Relaxed crystal structures

Y3ScO4Br4 (Amm2), relaxed in vdW-DF3-opt2:
{"group": "Amm2", "cell": {"a": 3.775, "b": 7.54, "c": 16.43}, "sites": [["Y", "2a", 0, 0, 0], ["Y", "4e", 0.5, 0.2494, 0.1425], ["Sc", "2a", 0, 0, 0.5157], ["O", "2b", 0.5, 0, 0.0721], ["O", "2b", 0.5, 0, 0.5712], ["O", "4d", 0, 0.243, 0.5718], ["Br", "2a", 0, 0, 0.2402], ["Br", "2a", 0, 0, 0.7417], ["Br", "4e", 0.5, 0.2452, 0.4066]]}

PbBiO2Br (Cmcm), relaxed in vdW-DF3-opt2:
{"group": "Cmcm", "cell": {"a": 5.718, "b": 12.763, "c": 5.664}, "sites": [["Pb", "4c", 0, 0.3967, 0.25], ["Bi", "4c", 0, 0.0866, 0.25], ["Br", "4c", 0, 0.7459, 0.25], ["O", "8e", 0.2369, 0, 0]]}

BiCdO2Br (Cmcm), relaxed in vdW-DF3-opt2:
{"group": "Cmcm", "cell": {"a": 5.682, "b": 12.231, "c": 5.536}, "sites": [["Cd", "4c", 0, 0.42, 0.25], ["Bi", "4c", 0, 0.0933, 0.25], ["Br", "4c", 0, 0.7403, 0.25], ["O", "8e", 0.2368, 0, 0]]}

TlBi3O4Br4 (Amm2), relaxed in vdW-DF3-opt2:
{"group": "Amm2", "cell": {"a": 3.898, "b": 7.861, "c": 16.43}, "sites": [["Bi", "2a", 0, 0, 0], ["Bi", "4e", 0.5, 0.2523, 0.1512], ["Tl", "2a", 0, 0, 0.4984], ["O", "2b", 0.5, 0, 0.0728], ["O", "2b", 0.5, 0, 0.5766], ["O", "4d", 0, 0.2557, 0.5748], ["Br", "2a", 0, 0, 0.2457], ["Br", "2a", 0, 0, 0.7516], ["Br", "4e", 0.5, 0.2264, 0.4055]]}

TlBiO2Br2 (Pmmn), relaxed in vdW-DF3-opt2:
{"group": "Pmmn", "origin": 2, "cell": {"a": 4.032, "b": 3.889, "c": 16.999}, "sites": [["Bi", "2a", 0.25, 0.25, 0.0736], ["O", "2b", 0.25, 0.75, -0.0013], ["Br", "2a", 0.25, 0.25, 0.835], ["Br", "2a", 0.25, 0.25, 0.317], ["Tl", "2b", 0.25, 0.75, 0.4331], ["O", "2a", 0.25, 0.25, 0.5172]]}

Bi2CuO2Br3 (P4/nmm), relaxed in vdW-DF3-opt2:
{"group": "P4/nmm", "origin": 2, "cell": {"a": 3.93, "c": 22.015}, "sites": [["Cu", "2a", 0.75, 0.25, 0], ["Br", "2c", 0.25, 0.25, 0.9289], ["Br", "2c", 0.25, 0.25, 0.1861], ["Br", "2c", 0.25, 0.25, 0.5573], ["Bi", "2c", 0.25, 0.25, 0.7426], ["Bi", "2c", 0.25, 0.25, 0.3721], ["O", "4f", 0.75, 0.25, 0.3147]]}

Bi2CuO2Br3 (Cmcm), relaxed in vdW-DF3-opt2:
{"group": "Cmcm", "cell": {"a": 22.405, "b": 5.607, "c": 5.579}, "sites": [["Bi", "8g", 0.1941, 0.2491, 0.25], ["Cu", "4a", 0, 0, 0], ["O", "8e", 0.2499, 0, 0], ["Br", "4c", 0, 0.318, 0.25], ["Br", "8g", 0.1248, 0.7545, 0.25]]}

Bi2CuO2Br3 (P-4), relaxed in vdW-DF3-opt2:
{"group": "P-4", "cell": {"a": 5.595, "c": 22.271}, "sites": [["Cu", "2e", 0, 0, 0.0593], ["Cu", "2g", 0, 0.5, 0.0669], ["Br", "4h", 0.3181, 0.249, 0.0691], ["Br", "4h", 0.7551, 0.2502, 0.1928], ["Bi", "4h", 0.2494, 0.25, 0.2624], ["O", "2e", 0, 0, 0.3186], ["O", "2f", 0.5, 0.5, 0.3186], ["O", "2g", 0, 0.5, 0.3186], ["O", "2g", 0, 0.5, 0.6814], ["Bi", "4h", 0.7495, 0.25, 0.3748], ["Br", "4h", 0.25, 0.25, 0.444]]}

Bi2CuO2Br3 (P-42m), relaxed in vdW-DF3-opt2:
{"group": "P-42m", "cell": {"a": 5.576, "c": 22.017}, "sites": [["Bi", "4n", 0.2498, 0.2498, 0.2587], ["Bi", "4n", 0.2502, 0.2502, 0.6271], ["Cu", "2e", 0.5, 0, 0], ["Cu", "2g", 0, 0, 0.0583], ["O", "2g", 0, 0, 0.3157], ["O", "2h", 0.5, 0.5, 0.3158], ["O", "4m", 0, 0.5, 0.3157], ["Br", "4n", 0.2473, 0.2473, 0.8121], ["Br", "4n", 0.25, 0.25, 0.4431], ["Br", "4n", 0.2861, 0.2861, 0.0691]]}
